Relaxed point defects in Pd5Si (C2/m)

Each is one defect in a periodic cell, named by the atoms that it adds and removes. Nearby atoms may have rearranged, and its site needn't be the most stable one. Unless it was free, the lattice is the bulk crystal's, which may come from another functional.

One interstitial Zn atom (Pd60Si12Zn), relaxed in PBEsol with the lattice free:
73
Lattice="-4.158 3.9217 8.2484 -10.9068 0.0678 -0.0401 -1.359 -7.6927 8.2161" pbc="T T T"
Pd -7.485 0.102 1.138
Pd -2.22 -0.03 1.313
Si -9.996 0.09 1.704
Si -4.538 -0.137 1.95
Pd -8.846 -1.841 2.625
Pd -6.137 -1.858 2.71
Pd -0.677 -1.842 2.689
Pd -3.39 -2.069 2.751
Pd -7.53 0.017 4.147
Pd -2.089 0.017 4.133
Pd -10.226 0.109 4.125
Pd -7.514 -3.739 4.213
Pd -4.814 -3.776 4.265
Pd -1.962 -3.76 4.286
Pd -4.758 -0.067 4.282
Pd -8.89 -1.844 5.568
Pd -11.612 -1.68 5.593
Pd -6.175 1.86 5.591
Pd -11.644 1.978 5.555
Pd -3.484 2.012 5.574
Pd -8.888 2.095 5.561
Pd -6.183 -1.872 5.727
Pd -3.407 -1.948 5.709
Si -10.44 -3.644 6.3
Si -13.274 0.161 6.517
Si -7.784 0.089 6.576
Si -5.125 -3.852 6.659
Pd -10.181 0.176 7.009
Pd -7.621 -3.841 7.115
Pd -12.751 -3.747 7.056
Pd -4.757 0.04 7.103
Pd -10.186 -5.152 8.017
Pd -9.875 -2.241 8.106
Pd -12.491 -6.34 8.197
Pd -12.296 1.537 8.242
Pd -6.292 -6.431 8.311
Pd -3.943 -5.145 8.301
Pd -4.143 -2.375 8.292
Pd -6.958 -1.366 8.335
Pd -12.413 -1.243 8.252
Pd -6.852 1.447 8.306
Pd -9.527 2.517 8.254
Pd -4.143 2.478 8.287
Si -8.139 -5.335 8.898
Pd -6.145 -3.825 9.456
Pd -9.056 0.075 9.481
Pd -14.45 0.151 9.482
Pd -11.768 -3.658 9.588
Si -11.455 0.125 10.004
Si -5.932 0.064 10.039
Si -3.249 -3.742 10.072
Pd -8.783 -3.551 10.074
Pd -12.963 -5.73 10.874
Pd -10.219 -5.697 10.873
Pd -4.76 -5.69 10.946
Pd -7.417 -5.872 11.035
Pd -4.818 -1.903 10.959
Pd -13.005 -1.71 10.954
Pd -10.326 -1.722 11.072
Pd -7.485 -1.561 11.06
Pd -11.612 -3.758 12.332
Pd -6.294 -3.754 12.29
Pd -14.378 0.181 12.269
Pd -14.348 -3.74 12.385
Zn -8.897 -3.714 12.583
Pd -15.75 -1.861 13.789
Pd -13.037 -1.797 13.806
Pd -10.319 -1.902 13.9
Pd -7.547 -1.739 13.879
Si -6.286 -3.848 14.65
Si -11.879 -3.773 14.773
Pd -14.312 -3.773 15.229
Pd -8.618 -3.839 15.208
